Computed properties of Zr15Ru (Pm-3m)

Zr15Ru was built from Ta15Ru (Pm-3m; itself a constructed crystal) by replacing Ta by Zr.

How was it computed?
Structure relaxed by r2SCAN in the program VASP. Relaxed separately: PBEsol (VASP), the machine-learned potential PET-OMat-S and SG4 (VASP).

Computing times, on virtual CPUs of a shared Intel Xeon server
Method | k-points | One run
r2SCAN (VASP) | 5×5×5 | not given
PBEsol (VASP) | 5×5×5 | not given
SG4 (VASP) | 5×5×5 | not given
PET-OMat-S | n/a | under 1 s on 1 CPU
PBEsol+DMFT (w2dynamics) | 6×6×6 | 8.6 min on 8 CPUs
One run is the wall time to compute the 16-atom cell from scratch, at fixed geometry with those k-points, plus any analysis of its bands, orbitals and charges, which differs between methods. DMFT's k-points and times are for primitive cells, which can have fewer atoms, and one run covers its bands and all the iterations of its loop.

SG4 is a GGA for solids, built on the semiclassical atom's expansion to fourth order. The density of states is a broadened average over interpolated bands, and can be 20% or more from the value at the Fermi level itself.

Where are the atoms?
data_Zr15Ru
_symmetry_space_group_name_H-M 'Pm-3m'
_symmetry_Int_Tables_number 221
_cell_length_a 7.107
_cell_length_b 7.107
_cell_length_c 7.107
_cell_angle_alpha 90
_cell_angle_beta 90
_cell_angle_gamma 90
loop_
_atom_site_label
_atom_site_fract_x
_atom_site_fract_y
_atom_site_fract_z
Ru1 0.5 0.5 0.5
Zr1 0 0 0
Zr2 0 0.5 0.5
Zr3 0 0 0.5
Zr4 0.2705 0.2705 0.2705

What is known of its stability?
At 0 K, PET-OMat-S finds it unstable, with imaginary vibration at the zone centre (down to 57i cm⁻¹).

What does the calculation predict?
Property | Method and value
Formation energy (eV/atom) | r2SCAN gives −0.018, PBEsol gives −0.037, PET-OMat-S gives −0.015, SG4 gives −0.029
Volume per atom (Å³) | r2SCAN gives 22.43, PBEsol gives 21.43, PET-OMat-S gives 22.37, SG4 gives 21.57
Bulk modulus (GPa) | PET-OMat-S gives 84
Density of states within 0.4 eV of E_F (states/eV per atom) | r2SCAN gives 1.35, PBEsol gives 1.42, SG4 gives 1.42

It has no band gap in r2SCAN, and the states at the Fermi level are mainly Zr d. Dynamical mean-field theory (PBEsol+DMFT in w2dynamics; U = 4.7 eV and J = 0.62 eV on Ru d) describes the paramagnet at 600 K. Such results depend on U and J. The paramagnet is a Fermi liquid. It has a mass enhancement of 1.0 and no large unscreened d moment.